Relaxed point defects in BiScO4 (I41md)

Each is one defect in a periodic cell, named by the atoms that it adds and removes. Nearby atoms may have rearranged, and its site needn't be the most stable one. Unless it was free, the lattice is the bulk crystal's, which may come from another functional.

One O vacancy (Bi8O31Sc8, charge +2), loosely relaxed in r2SCAN:
47
Lattice="0 6.8715 -6.5859 6.8715 0 -6.5859 -6.8715 0 -6.5859" pbc="T T T"
O 0.016 4.716 -16.482
Sc 0.009 6.652 -16.522
Sc -0.004 3.342 -14.926
Bi -3.448 6.868 -14.784
Bi 3.448 6.864 -14.783
O 0.021 4.848 -13.375
O -0.027 2.205 -13.161
O -3.456 5.495 -13.224
O 3.442 5.492 -13.224
Bi -0.006 0.087 -13.076
Bi -0.007 3.703 -11.689
O -1.326 6.783 -11.604
O 1.327 6.812 -11.608
Sc -3.428 6.858 -11.612
Sc 3.429 6.861 -11.612
O -1.338 0.114 -11.483
O 1.339 0.13 -11.488
O 2.062 3.334 -11.518
O -4.737 3.415 -11.53
O -2.071 3.363 -11.523
O 4.73 3.455 -11.529
Sc 0.006 6.865 -9.97
O -3.504 1.289 -9.895
O 3.526 1.291 -9.893
O 0.002 4.7 -9.923
O -3.438 5.548 -9.89
O 3.398 5.549 -9.888
Bi -3.438 3.416 -9.834
Bi 3.434 3.42 -9.833
O -1.3 0.131 -8.301
O 1.3 0.146 -8.302
O 2.013 3.35 -8.306
O -4.785 3.394 -8.263
O -2.02 3.358 -8.309
O 4.779 3.422 -8.264
O -1.273 6.785 -8.209
O 1.273 6.823 -8.204
Sc -0.003 3.73 -8.13
Sc -3.415 3.404 -6.685
Sc 3.413 3.404 -6.681
Bi -0.004 0.108 -6.609
O -3.423 1.335 -6.619
O 3.442 1.335 -6.625
O -0.019 2.218 -6.623
O 0.014 4.822 -6.448
Bi -0.004 3.385 -4.883
O -0.019 2.023 -3.345

One O vacancy (Bi8O31Sc8, charge +1, atomic moments summing to 0.9 μB), loosely relaxed in r2SCAN:
47
Lattice="0 6.8715 -6.5859 6.8715 0 -6.5859 -6.8715 0 -6.5859" pbc="T T T"
O 0.003 4.725 -16.496
Sc -0.002 6.658 -16.533
Sc -0.001 3.389 -14.902
Bi -3.447 6.864 -14.787
Bi 3.444 6.865 -14.792
O -0.011 2.134 -13.266
O 0.006 4.812 -13.295
O -3.462 5.502 -13.22
O 3.452 5.505 -13.222
Bi -0.002 0.073 -13.105
Bi -0.002 3.571 -11.606
O -1.338 6.832 -11.592
O 1.338 6.845 -11.6
Sc -3.431 6.869 -11.607
Sc 3.43 6.871 -11.609
O -1.336 0.124 -11.494
O 1.332 0.139 -11.494
O -4.778 3.423 -11.538
O -2.18 3.38 -11.527
O 2.177 3.381 -11.522
O 4.773 3.444 -11.538
Sc 0.006 6.862 -9.965
O -3.512 1.293 -9.887
O 3.523 1.296 -9.891
O 0.004 4.77 -9.862
O -3.459 5.554 -9.894
O 3.439 5.556 -9.89
Bi -3.451 3.424 -9.846
Bi 3.448 3.426 -9.845
O -1.301 0.106 -8.3
O 1.297 0.126 -8.303
O 2.014 3.33 -8.323
O -4.774 3.426 -8.261
O -2.018 3.359 -8.321
O 4.772 3.441 -8.261
O -1.294 6.788 -8.222
O 1.292 6.793 -8.217
Sc -0.002 3.731 -8.144
Sc -3.395 3.412 -6.68
Sc 3.389 3.41 -6.68
Bi -0.002 0.062 -6.596
O -3.426 1.339 -6.627
O 3.438 1.337 -6.63
O -0.011 2.185 -6.635
O 0.001 4.816 -6.457
Bi -0.001 3.362 -4.89
O -0.008 2.039 -3.312

One Sc vacancy (Bi8O32Sc7, charge -3), loosely relaxed in r2SCAN:
47
Lattice="0 6.8715 -6.5859 6.8715 0 -6.5859 -6.8715 0 -6.5859" pbc="T T T"
O 0.013 4.755 -16.513
Sc -0.003 3.502 -14.938
O -1.341 6.839 -14.797
O -0.019 2.153 -13.206
O 0.008 4.72 -13.155
O -3.414 5.495 -13.195
O 3.37 5.496 -13.203
Bi 0.003 0.004 -13.054
O 1.476 0.037 -11.711
O 5.391 6.832 -11.715
O -1.342 6.869 -11.578
O -4.727 3.408 -11.532
Bi -0.002 3.403 -11.473
O 4.722 3.433 -11.534
O -2.149 3.474 -11.534
O 2.144 3.45 -11.533
O -3.472 1.317 -9.874
O 3.498 1.319 -9.876
O -0.023 2.123 -9.931
O 0.004 4.815 -9.913
O -3.403 5.563 -9.873
O 3.371 5.562 -9.873
Bi -3.438 3.441 -9.844
Bi 3.433 3.44 -9.843
Sc -0.002 3.371 -8.352
O -4.786 3.422 -8.266
O 2.086 3.433 -8.268
O 4.781 3.439 -8.267
O -2.091 3.454 -8.266
Bi -3.418 0.002 -8.166
O 1.336 0.047 -8.209
Bi 3.412 0.009 -8.17
O -1.32 6.867 -8.231
Sc -3.44 3.44 -6.659
Sc 3.432 3.44 -6.659
Bi -0.005 0.006 -6.605
O -3.376 1.386 -6.614
O 3.414 1.383 -6.605
O -0.011 2.161 -6.567
O 0.017 4.727 -6.623
Sc -3.454 0.004 -5.002
O 1.337 0.008 -4.993
Sc 3.449 0 -5.001
Bi -0.002 3.48 -4.888
Sc -0.002 0.005 -3.374
O -0.008 2.065 -3.332
O 1.316 0.016 -1.65

One Sc vacancy (Bi8O32Sc7, charge -2, atomic moments summing to 0.8 μB), loosely relaxed in r2SCAN:
47
Lattice="0 6.8715 -6.5859 6.8715 0 -6.5859 -6.8715 0 -6.5859" pbc="T T T"
O -1.465 6.85 -18.281
O -0.022 4.771 -16.521
Sc -0.006 3.496 -14.925
O -1.343 6.848 -14.804
O -0.004 2.144 -13.197
O -0.005 4.723 -13.162
O -3.428 5.505 -13.184
O 3.405 5.5 -13.197
Bi -0.003 0.003 -13.085
O 1.461 0.013 -11.694
O 1.333 6.868 -11.584
O -4.732 3.427 -11.53
Bi 0 3.422 -11.483
O 4.724 3.421 -11.534
O -2.145 3.455 -11.531
O 2.142 3.462 -11.533
O -3.487 1.318 -9.879
O 3.486 1.32 -9.875
O 0.021 2.104 -9.944
O -0.014 4.806 -9.908
O -3.388 5.565 -9.876
O 3.38 5.564 -9.873
Bi -3.439 3.442 -9.844
Bi 3.434 3.442 -9.844
O -2.085 3.424 -8.271
Sc 0.001 3.376 -8.34
O 2.084 3.441 -8.266
O 4.781 3.436 -8.265
O -4.791 3.452 -8.269
Bi -3.418 0.01 -8.173
O 1.339 0.037 -8.216
Bi 3.414 0.006 -8.173
Sc -3.438 3.44 -6.661
Sc 3.432 3.439 -6.654
Bi -0.003 0.005 -6.612
O -3.409 1.381 -6.608
O 3.422 1.377 -6.596
O 0.002 2.159 -6.574
O 0 4.733 -6.614
Sc -3.424 0.009 -4.994
O -1.338 0.008 -4.997
Sc 3.422 0 -4.995
Bi -0.005 3.463 -4.894
Sc -0.001 0.003 -3.38
O 0.009 2.071 -3.325
O -1.32 0.008 -1.651
O 1.315 0.001 -1.651

One Bi vacancy (Bi7O32Sc8, charge -5), loosely relaxed in r2SCAN:
47
Lattice="0 6.8715 -6.5859 6.8715 0 -6.5859 -6.8715 0 -6.5859" pbc="T T T"
O -1.469 6.82 -17.95
Sc -0.002 6.869 -16.713
O 0.023 4.752 -16.428
Sc 0.002 3.3 -14.854
O -1.344 6.857 -14.83
Bi 3.482 6.867 -14.792
O -0.006 2.18 -13.157
O 0.002 4.757 -13.19
O -3.416 5.494 -13.218
O 3.388 5.488 -13.22
Bi 0.001 6.869 -13.127
O -1.36 6.868 -11.558
O 1.361 6.871 -11.559
Sc 3.543 6.864 -11.615
Bi 0.001 3.34 -11.512
O -4.73 3.412 -11.533
O 2.144 3.427 -11.529
O 4.727 3.438 -11.531
O -2.143 3.454 -11.533
O 1.469 0.05 -11.361
O 0.012 4.756 -9.98
O -3.389 1.353 -9.903
O 3.482 1.353 -9.895
O -3.479 5.515 -9.904
O 3.393 5.515 -9.896
Sc -0.001 6.869 -9.886
O -0.025 2.115 -9.841
Bi -3.437 3.434 -9.848
Bi 3.436 3.434 -9.842
O -1.392 6.827 -8.429
O -4.782 3.384 -8.257
O 4.786 3.414 -8.257
O -2.091 3.485 -8.257
O 2.086 3.454 -8.256
Sc -0.003 3.568 -8.267
Bi -3.484 0 -8.206
O 1.344 0.008 -8.245
Sc -3.437 3.433 -6.651
Sc 3.436 3.433 -6.653
O -3.387 1.378 -6.634
O 3.414 1.374 -6.632
O -0.004 2.11 -6.606
O 0.009 4.688 -6.57
Sc -3.545 0.004 -5.028
Bi -0.002 3.526 -4.926
O -0.011 2.11 -3.395
O 1.391 0.042 -1.845

One Bi vacancy (Bi7O32Sc8, charge -4, atomic moments summing to 0.8 μB), loosely relaxed in r2SCAN:
47
Lattice="0 6.8715 -6.5859 6.8715 0 -6.5859 -6.8715 0 -6.5859" pbc="T T T"
O -1.435 6.82 -17.952
Sc -0.004 6.87 -16.631
O 0.024 4.758 -16.427
Sc 0.002 3.297 -14.848
O -1.348 6.859 -14.825
Bi 3.486 6.865 -14.805
O 0.003 4.767 -13.19
O -3.416 5.504 -13.212
O 3.389 5.499 -13.215
O -0.004 2.18 -13.142
Bi 0.001 6.869 -13.127
Sc -3.455 6.87 -11.638
O -1.36 6.867 -11.551
Sc 3.459 6.869 -11.636
O -4.729 3.396 -11.533
Bi 0.002 3.354 -11.507
O 2.144 3.443 -11.531
O 4.726 3.421 -11.533
O -2.143 3.471 -11.534
O 1.437 0.051 -11.362
O 0.017 4.762 -9.974
O -3.361 1.337 -9.928
O 3.41 1.335 -9.92
Bi -3.437 3.434 -9.853
Bi 3.435 3.434 -9.85
O -3.51 5.531 -9.929
O 3.461 5.532 -9.919
Sc 0.001 6.87 -9.868
O -0.026 2.11 -9.841
O -1.395 6.83 -8.42
O -4.778 3.374 -8.266
O 4.781 3.395 -8.263
O -2.094 3.493 -8.266
O 2.09 3.471 -8.263
Sc -0.003 3.572 -8.261
Bi -3.487 0.001 -8.219
O 1.347 0.007 -8.242
Sc -3.437 3.433 -6.655
Sc 3.435 3.433 -6.658
O -3.389 1.367 -6.629
O 3.413 1.363 -6.627
O -0.003 2.101 -6.606
O 0.007 4.689 -6.554
O 1.361 0.001 -4.966
Bi -0.004 3.513 -4.921
O -0.017 2.106 -3.389
O 1.393 0.038 -1.833

One interstitial O atom (Bi8O33Sc8, charge -2), loosely relaxed in r2SCAN:
49
Lattice="0 6.8715 -6.5859 6.8715 0 -6.5859 -6.8715 0 -6.5859" pbc="T T T"
O -0.253 4.807 -16.473
O 2.086 6.084 -16.465
Sc 0.136 6.86 -16.519
Sc 0.009 3.449 -14.901
Bi 3.309 6.782 -14.898
O 0.056 2.204 -13.212
O -0.027 4.788 -13.173
O -3.436 5.487 -13.205
O 3.456 5.499 -13.248
O 1.248 0.074 -11.744
O -2.091 3.253 -11.596
O 4.749 3.468 -11.564
O -1.399 0.054 -11.532
Bi 0.028 3.455 -11.501
O 2.152 3.483 -11.538
O -4.705 3.579 -11.501
Sc -3.562 6.719 -11.495
O 1.297 6.846 -11.524
O -3.514 1.339 -9.895
O 3.503 1.369 -9.923
O 0.072 2.093 -9.945
O 0.066 4.77 -9.896
O -2.553 5.422 -9.873
O 3.417 5.582 -9.887
Sc -0.084 6.86 -9.95
Bi -3.324 3.476 -9.839
Bi 3.48 3.458 -9.847
Sc 0.037 3.378 -8.299
O 2.105 3.449 -8.275
O -4.756 3.545 -8.309
O 1.251 6.866 -8.282
Bi -3.489 0.017 -8.176
O -1.371 0.036 -8.247
O -2.038 3.212 -8.204
O 4.803 3.425 -8.238
O 1.149 0.302 -8.054
O 3.383 1.302 -6.688
Sc -3.432 3.388 -6.666
Sc 3.433 3.378 -6.673
Bi 6.731 0.055 -6.603
O -3.528 1.323 -6.571
O -0.045 4.778 -6.626
Bi -0.111 0.064 -6.49
O 0.058 2.211 -6.509
Sc 3.395 0.018 -5.051
O -1.441 0.114 -4.967
Bi 0.012 3.518 -4.886
O 0.037 2.116 -3.341
O -1.379 0.204 -1.663

One interstitial O atom (Bi8O33Sc8, charge -1, atomic moments summing to 0.9 μB), loosely relaxed in r2SCAN:
49
Lattice="0 6.8715 -6.5859 6.8715 0 -6.5859 -6.8715 0 -6.5859" pbc="T T T"
O -0.143 4.819 -16.472
O 2.348 5.792 -16.286
Sc -0.002 3.445 -14.898
O 0.045 2.175 -13.204
O -0.063 4.788 -13.181
O -3.398 5.515 -13.214
O 3.441 5.522 -13.24
O 1.293 0.008 -11.669
O -2.119 3.185 -11.587
O 1.306 6.852 -11.553
O -1.376 0.044 -11.522
Bi -0.016 3.451 -11.503
O 2.119 3.496 -11.541
O 4.724 3.491 -11.538
O -4.736 3.565 -11.528
Sc -3.51 6.759 -11.528
O -2.545 5.408 -10.144
Sc 0.127 0.003 -9.94
O -3.521 1.329 -9.891
O 3.41 1.347 -9.906
O 0.078 2.099 -9.942
Bi -3.401 3.476 -9.858
O -0.019 4.798 -9.917
O 3.4 5.59 -9.87
Bi 3.429 3.465 -9.845
O -1.352 0.053 -8.263
O -4.778 3.421 -8.282
Sc 0.005 3.409 -8.311
O 4.785 3.4 -8.271
O 2.08 3.471 -8.263
Bi -3.476 0.04 -8.179
Bi 3.337 0.025 -8.212
O -2.077 3.31 -8.247
O 1.182 0.307 -8.109
Sc -3.444 3.409 -6.667
Sc 3.44 3.43 -6.671
Bi 6.775 0.043 -6.571
O -3.503 1.337 -6.568
O 3.384 1.352 -6.62
O -0.06 4.781 -6.617
Bi -0.093 0.069 -6.519
O 0.004 2.215 -6.546
Sc 3.406 0.01 -5.012
O -1.404 0.199 -4.978
Bi -0.013 3.506 -4.894
Sc -0.051 0.024 -3.373
O 0.028 2.122 -3.343
O 1.249 -0.001 -1.666
O -1.377 0.122 -1.659

One interstitial Sc atom (Bi8O32Sc9, charge +3), loosely relaxed in r2SCAN:
49
Lattice="0 6.8715 -6.5859 6.8715 0 -6.5859 -6.8715 0 -6.5859" pbc="T T T"
O 0.194 4.766 -16.759
Sc 0.058 3.608 -14.931
O 1.238 6.739 -14.891
O -1.364 6.623 -14.76
Bi 3.365 6.751 -14.815
Bi -3.5 6.727 -14.716
Sc 3.365 3.496 -13.257
O -0.11 2.188 -13.248
O 0.08 4.706 -13.105
O 3.324 5.528 -13.142
Bi 0.027 6.805 -13.148
O -3.556 5.566 -12.931
O -1.405 0.041 -11.566
O 1.296 0.27 -11.563
O 4.633 3.13 -11.51
O -4.709 3.192 -11.507
O 2.145 3.234 -11.502
O -2.095 3.371 -11.494
Bi 0.033 3.362 -11.456
Sc -5.061 5.217 -11.509
O -3.562 5.55 -10.054
O 0.108 4.777 -9.969
Sc -0.223 0.114 -9.894
O 3.349 5.57 -9.921
Sc 0.033 6.814 -9.938
O -3.301 1.213 -9.792
O -0.083 2.123 -9.786
Bi -3.285 3.302 -9.763
Bi 3.376 3.47 -9.773
O 3.438 1.345 -9.735
O -4.752 3.518 -8.326
O 4.836 3.638 -8.313
O -1.37 6.649 -8.289
Sc 0.059 3.608 -8.248
O -2.031 3.652 -8.179
O 1.249 6.78 -8.179
O 2.127 3.546 -8.147
O -3.401 1.418 -6.81
O 3.513 1.305 -6.72
O -0.038 2.072 -6.714
Sc 3.629 3.313 -6.681
Bi 6.713 0.095 -6.596
O 0.227 4.752 -6.365
Sc 3.379 0.092 -5.026
O -1.295 0.155 -4.973
O 1.332 0.156 -4.977
Sc -3.227 0.573 -5.018
Bi -0.152 3.077 -4.897
O -0.022 2.035 -3.158

One interstitial Bi atom (Bi9O32Sc8, charge +5), loosely relaxed in r2SCAN:
49
Lattice="0 6.8715 -6.5859 6.8715 0 -6.5859 -6.8715 0 -6.5859" pbc="T T T"
O -1.286 6.79 -17.85
O 0.286 4.679 -16.526
Bi -1.696 5.192 -16.5
O -1.33 6.741 -15.047
Sc 0.15 3.057 -14.815
O 1.367 6.77 -14.668
Bi 3.496 6.769 -14.712
Sc -3.271 3.534 -13.293
O -0.204 4.595 -13.314
O -3.303 5.592 -13.331
Bi -0.098 6.714 -13.19
O -0.292 1.999 -13.084
Bi 6.754 6.741 -13.104
O 3.584 5.608 -13.021
O -5.424 6.817 -11.801
O 2.043 3.424 -11.714
O -4.68 3.247 -11.625
Sc -3.34 6.788 -11.628
Bi -0.105 3.444 -11.532
O -2.19 3.513 -11.46
O -1.324 6.667 -11.521
O 4.766 3.611 -11.309
Sc 0.709 0.202 -9.969
Sc 0.087 6.757 -9.987
O 3.02 1.145 -9.872
O 0.313 2.149 -9.923
O 0.222 4.721 -9.943
O -3.69 5.584 -9.873
O 3.15 5.616 -9.886
O -3.457 1.366 -9.845
Bi 2.83 3.217 -9.832
Bi -3.543 3.49 -9.822
O 4.683 3.571 -8.61
Sc -0.12 3.46 -8.299
O -2.127 3.596 -8.343
O -1.287 6.717 -8.29
Bi -3.6 0.245 -8.099
O -4.755 3.323 -8.139
O 1.974 3.479 -8.027
O 3.637 1.44 -6.754
O -0.265 1.978 -6.721
Sc -3.265 3.54 -6.601
O -3.194 1.446 -6.495
O -0.161 4.623 -6.514
O 1.297 0.113 -5.091
Sc 3.274 0.334 -5.078
Bi 0.119 3.133 -5.025
O 0.009 1.98 -3.361
O 1.202 0.203 -1.586

One interstitial Bi atom (Bi9O32Sc8, charge +3), loosely relaxed in r2SCAN:
49
Lattice="0 6.8715 -6.5859 6.8715 0 -6.5859 -6.8715 0 -6.5859" pbc="T T T"
O 0.212 4.682 -16.517
Bi 0.58 6.715 -16.536
Sc -0.003 3.327 -14.858
Bi -3.489 6.647 -14.727
O 1.453 6.748 -14.639
O -0.231 4.793 -13.275
O 3.792 5.45 -13.257
Sc -3.176 3.341 -13.192
O 0.04 2.123 -13.13
O -3.086 5.443 -13.106
O -5.378 6.787 -11.786
O -4.764 3.506 -11.734
O 1.388 6.732 -11.701
Bi 0.167 3.603 -11.588
O 2.269 3.577 -11.63
Sc 3.384 6.625 -11.631
O 4.786 3.168 -11.459
O -1.213 0.119 -11.277
O -2.05 3.173 -11.313
O -3.633 1.22 -9.871
O 3.151 1.248 -9.869
O 0.334 2.097 -9.912
Bi -3.825 3.54 -9.862
O 0.14 4.81 -9.923
O 3.541 5.456 -9.88
O -3.625 5.613 -9.897
Sc -1.661 1.712 -9.849
Bi 3.42 3.35 -9.836
O -1.227 0.105 -8.459
O -2.05 3.24 -8.527
O 4.842 3.22 -8.342
Bi 3.604 0.007 -8.174
Sc 0.213 3.687 -8.239
O -4.784 3.478 -8.055
O 2.211 3.513 -8.131
O 1.306 6.558 -8.149
O -3.269 1.265 -6.694
O -0.018 2.128 -6.731
Sc -3.182 3.352 -6.713
Bi -0.101 0.025 -6.574
Bi 6.742 0.019 -6.581
O 3.661 1.249 -6.514
O -0.259 4.759 -6.51
Sc -3.239 0.05 -5.027
Bi -0.004 3.308 -4.979
O -1.236 0.139 -4.84
Sc 0.256 0.029 -3.389
O 0.376 2.105 -3.325
O -1.22 0.119 -1.836

One interstitial Bi atom (Bi9O32Sc8, charge +4, atomic moments summing to 0.9 μB), loosely relaxed in r2SCAN:
49
Lattice="0 6.8715 -6.5859 6.8715 0 -6.5859 -6.8715 0 -6.5859" pbc="T T T"
O 0.22 4.692 -16.509
Bi 0.584 6.716 -16.539
Sc -0.008 3.327 -14.857
Bi -3.496 6.648 -14.726
O 1.449 6.752 -14.651
O -0.224 4.783 -13.265
O 3.791 5.447 -13.273
Sc -3.179 3.339 -13.194
O 0.027 2.126 -13.122
O -3.076 5.444 -13.119
O -5.37 6.774 -11.784
O -4.755 3.493 -11.711
O 1.382 6.717 -11.712
Bi 0.164 3.593 -11.581
O 2.263 3.552 -11.623
Sc 3.378 6.622 -11.638
O 4.781 3.213 -11.463
O -1.21 0.112 -11.287
O -2.043 3.174 -11.318
O -3.632 1.212 -9.871
O 3.172 1.242 -9.868
Sc -1.663 1.702 -9.853
O 0.337 2.083 -9.909
Bi -3.817 3.547 -9.854
O 0.123 4.803 -9.932
O 3.516 5.468 -9.872
O -3.621 5.618 -9.896
Bi 3.418 3.351 -9.83
O -1.215 0.101 -8.456
O -2.059 3.238 -8.539
O 4.841 3.215 -8.347
Bi 3.611 0.009 -8.175
Sc 0.21 3.68 -8.237
O -4.787 3.477 -8.066
O 2.207 3.52 -8.138
O 1.296 6.59 -8.141
O -3.268 1.261 -6.706
O -0.029 2.134 -6.722
Sc -3.19 3.349 -6.713
Bi -0.1 0.025 -6.575
Bi 6.754 0.019 -6.563
O 3.648 1.248 -6.521
O -0.239 4.764 -6.513
Sc -3.23 0.046 -5.03
Bi -0.006 3.318 -4.972
O -1.232 0.154 -4.851
Sc 0.257 0.031 -3.391
O 0.366 2.109 -3.335
O -1.2 0.12 -1.798

O in place of one Sc atom (Bi8O33Sc7, charge +1), loosely relaxed in r2SCAN:
48
Lattice="0 6.8715 -6.5859 6.8715 0 -6.5859 -6.8715 0 -6.5859" pbc="T T T"
O -1.224 6.526 -17.979
O -0.307 6.299 -16.949
O -0.3 4.992 -16.632
Sc -0.004 3.318 -14.778
O -1.336 6.824 -14.796
O 1.357 6.838 -14.805
O -3.499 5.556 -13.19
Bi -6.744 6.821 -13.215
Bi 0.029 6.805 -13.224
O -0.034 2.053 -13.134
O 0.032 4.667 -13.144
O 3.524 5.545 -13.139
O -5.441 6.648 -11.645
O 4.743 3.41 -11.54
O -4.799 3.477 -11.51
O -2.163 3.535 -11.53
O 2.142 3.469 -11.516
Sc 3.322 6.864 -11.539
Bi -0.01 3.429 -11.441
O -0.024 2.052 -9.983
Sc -0.049 6.853 -9.981
O -3.431 1.341 -9.899
O -0.013 4.817 -9.878
O 3.418 5.58 -9.861
O 3.55 1.327 -9.84
Bi -3.43 3.473 -9.833
Bi 3.429 3.451 -9.83
O -3.35 5.602 -9.846
Sc -0.017 3.307 -8.384
O 2.085 3.398 -8.251
O -4.831 3.526 -8.295
O 4.809 3.53 -8.263
Bi -3.405 0.06 -8.188
O -2.111 3.391 -8.248
Bi 3.428 0.024 -8.138
O 0.02 2.067 -6.664
Sc -3.459 3.471 -6.657
O -3.542 1.379 -6.591
Sc 3.43 3.453 -6.642
O -0.022 4.704 -6.643
O 3.569 1.36 -6.529
Sc -3.37 0.042 -4.966
O -1.32 0.022 -5.048
O 1.321 0.021 -4.979
Bi -0.027 3.322 -5.039
O -0.032 2.186 -3.333
O 1.341 0.066 -1.736
O -1.278 0.032 -1.602

O in place of one Sc atom (Bi8O33Sc7, charge -1), loosely relaxed in r2SCAN:
48
Lattice="0 6.8715 -6.5859 6.8715 0 -6.5859 -6.8715 0 -6.5859" pbc="T T T"
O -1.28 6.61 -18.041
O -0.39 6.212 -16.988
O -0.54 4.856 -16.691
Sc -0.037 3.408 -14.805
O -1.315 6.763 -14.766
O 1.373 6.779 -14.77
Bi -3.377 6.863 -14.762
Bi 3.444 6.861 -14.727
O -0.094 2.118 -13.189
O -3.465 5.51 -13.179
Bi 0.02 6.829 -13.194
Bi -6.73 6.854 -13.153
O 0.037 4.688 -13.113
O 3.498 5.516 -13.127
O 1.515 0.205 -11.735
O 4.706 3.284 -11.559
O 2.133 3.434 -11.522
O -4.775 3.467 -11.491
O -2.154 3.493 -11.531
Sc 3.355 6.864 -11.541
Bi -0.006 3.388 -11.441
Sc -0.03 6.87 -9.959
O -3.403 1.321 -9.88
O -0.08 2.093 -9.915
O 0.014 4.83 -9.91
O 3.408 5.546 -9.881
O -3.375 5.579 -9.869
O 3.541 1.301 -9.828
Bi 3.44 3.416 -9.839
Bi -3.419 3.452 -9.834
Sc -0.006 3.388 -8.37
O 2.093 3.396 -8.266
O -4.835 3.515 -8.3
O -2.099 3.492 -8.245
O 4.783 3.472 -8.246
O -1.273 6.869 -8.186
O -3.361 1.393 -6.668
O 0.043 2.093 -6.661
Sc -3.471 3.441 -6.662
Sc 3.419 3.448 -6.641
O 0.04 4.724 -6.603
O 3.551 1.344 -6.537
Sc -3.404 0.045 -5.003
O -1.308 0.048 -4.998
O 1.345 0.06 -4.969
Bi -0.025 3.33 -5.004
O -0.019 2.165 -3.29
O 1.363 0.046 -1.724

O in place of one Sc atom (Bi8O33Sc7, charge -3, atomic moments summing to 1.8 μB), loosely relaxed in r2SCAN:
48
Lattice="0 6.8715 -6.5859 6.8715 0 -6.5859 -6.8715 0 -6.5859" pbc="T T T"
O -1.474 6.855 -18.313
O -0.035 6.135 -16.541
O -0.011 4.888 -16.364
Sc -0.007 3.248 -14.798
O 1.375 6.764 -14.758
O 0.036 2.08 -13.159
O -0.031 4.672 -13.175
O -3.385 5.512 -13.192
O 3.429 5.509 -13.188
Bi -0.009 6.804 -13.207
Bi 6.861 6.809 -13.104
O -5.409 6.772 -11.733
O -2.113 3.433 -11.546
Bi -0.007 3.398 -11.459
O 4.679 3.429 -11.495
O -4.693 3.51 -11.5
O 2.099 3.502 -11.544
O -3.494 1.324 -9.881
O 3.44 1.323 -9.876
O 0.035 2.097 -9.937
O -0.034 4.826 -9.913
O -3.381 5.57 -9.867
O 3.419 5.572 -9.871
Bi -3.421 3.443 -9.846
Bi 3.401 3.446 -9.839
Sc -0.009 3.363 -8.381
O -4.816 3.468 -8.273
O 4.805 3.465 -8.274
Bi -3.445 0.018 -8.171
O -1.387 0.026 -8.176
Bi 3.433 0.021 -8.168
O -2.107 3.425 -8.247
O 2.089 3.465 -8.244
O 0.036 2.028 -6.753
O -0.038 4.751 -6.787
Sc 3.464 3.465 -6.651
O -3.453 1.395 -6.592
O 3.396 1.399 -6.598
Sc -3.474 3.461 -6.649
Bi -0.005 3.314 -5.072
Sc -3.451 0.006 -5
O -1.338 0.047 -4.991
O 1.324 0.017 -4.988
Sc 3.436 0.011 -4.999
Sc -0.007 0.012 -3.38
O 0.004 2.104 -3.259
O 1.312 0.029 -1.671
O -1.32 0.108 -1.669

O in place of one Sc atom (Bi8O33Sc7, charge -2, atomic moments summing to 0.9 μB), loosely relaxed in r2SCAN:
48
Lattice="0 6.8715 -6.5859 6.8715 0 -6.5859 -6.8715 0 -6.5859" pbc="T T T"
Bi -0.007 6.822 -19.67
O 0.001 6.109 -16.572
O 0.038 4.843 -16.426
Sc -0.008 3.266 -14.787
O -1.374 6.855 -14.763
O 1.361 6.858 -14.765
O -0.015 2.096 -13.15
O 0.002 4.667 -13.157
O -3.414 5.516 -13.203
O 3.374 5.512 -13.206
Bi -0.006 6.806 -13.197
O -5.405 6.822 -11.726
O 5.391 6.794 -11.727
Bi -0.008 3.402 -11.451
O -4.739 3.464 -11.515
O -2.142 3.476 -11.534
O 2.122 3.464 -11.537
O 4.722 3.486 -11.51
Sc -0.005 6.864 -9.968
O -3.478 1.331 -9.883
O 3.494 1.332 -9.876
O -0.009 2.082 -9.943
O -0.001 4.817 -9.905
O -3.421 5.569 -9.87
O 3.38 5.573 -9.867
Bi -3.434 3.446 -9.841
Bi 3.411 3.45 -9.842
Sc -0.011 3.345 -8.38
O -4.822 3.439 -8.277
O 2.086 3.432 -8.256
O -2.106 3.451 -8.261
O 4.808 3.483 -8.284
Bi -3.441 0.027 -8.173
Bi 3.429 0.022 -8.17
O -0.008 2.058 -6.693
Sc -3.462 3.463 -6.657
Sc 3.451 3.466 -6.656
O 0.011 4.705 -6.696
O -3.414 1.398 -6.605
O 3.427 1.4 -6.606
Sc -3.442 0.009 -5.001
O -1.335 0.019 -4.991
O 1.322 0.03 -4.992
Sc 3.428 0.009 -5.003
Bi -0.009 3.33 -5.047
O -0.016 2.135 -3.313
O -1.31 0.052 -1.659
O 1.301 0.065 -1.661

O in place of one Sc atom (Bi8O33Sc7, charge -4, atomic moments summing to 0.9 μB), loosely relaxed in r2SCAN:
48
Lattice="0 6.8715 -6.5859 6.8715 0 -6.5859 -6.8715 0 -6.5859" pbc="T T T"
O -0.087 4.742 -16.251
O -0.163 6.014 -16.143
Sc -0.016 3.066 -14.821
O -0.037 4.704 -13.306
O -3.299 5.515 -13.286
O 3.343 5.51 -13.283
Bi 0.014 6.853 -13.191
O 0.066 2.061 -13.066
Bi -6.853 6.799 -13.087
O -5.43 6.447 -11.701
O 5.421 6.544 -11.739
O 4.713 3.437 -11.588
O -4.708 3.544 -11.553
O -2.116 3.526 -11.582
O 2.107 3.646 -11.556
Sc -3.467 6.788 -11.605
O -1.346 6.817 -11.565
Sc 3.463 6.789 -11.599
Bi -0.007 3.543 -11.489
O 1.346 6.768 -11.54
O 0.019 2.113 -10.07
O -3.491 1.329 -9.975
O 3.422 1.322 -9.967
Bi -3.424 3.441 -9.873
Bi 3.429 3.437 -9.879
O -0.05 4.822 -9.82
O -3.372 5.566 -9.829
O 3.516 5.564 -9.816
Sc -0.016 3.152 -8.38
O 4.803 3.34 -8.268
O -4.833 3.383 -8.295
O 2.093 3.385 -8.267
Bi -3.439 0.108 -8.185
Bi 3.456 0.092 -8.191
O -2.12 3.357 -8.24
O 1.401 0.258 -8.146
O -1.41 0.523 -8.038
O -0.049 4.734 -6.94
Sc -3.497 3.446 -6.674
Sc 3.446 3.451 -6.678
O -3.625 1.383 -6.495
O 3.508 1.382 -6.513
O 0.129 2.114 -6.546
Bi 0.001 3.588 -5.071
Sc -0.01 0.021 -3.391
O 0.003 2.145 -3.425
O 1.304 0.114 -1.683
O -1.289 0.251 -1.666
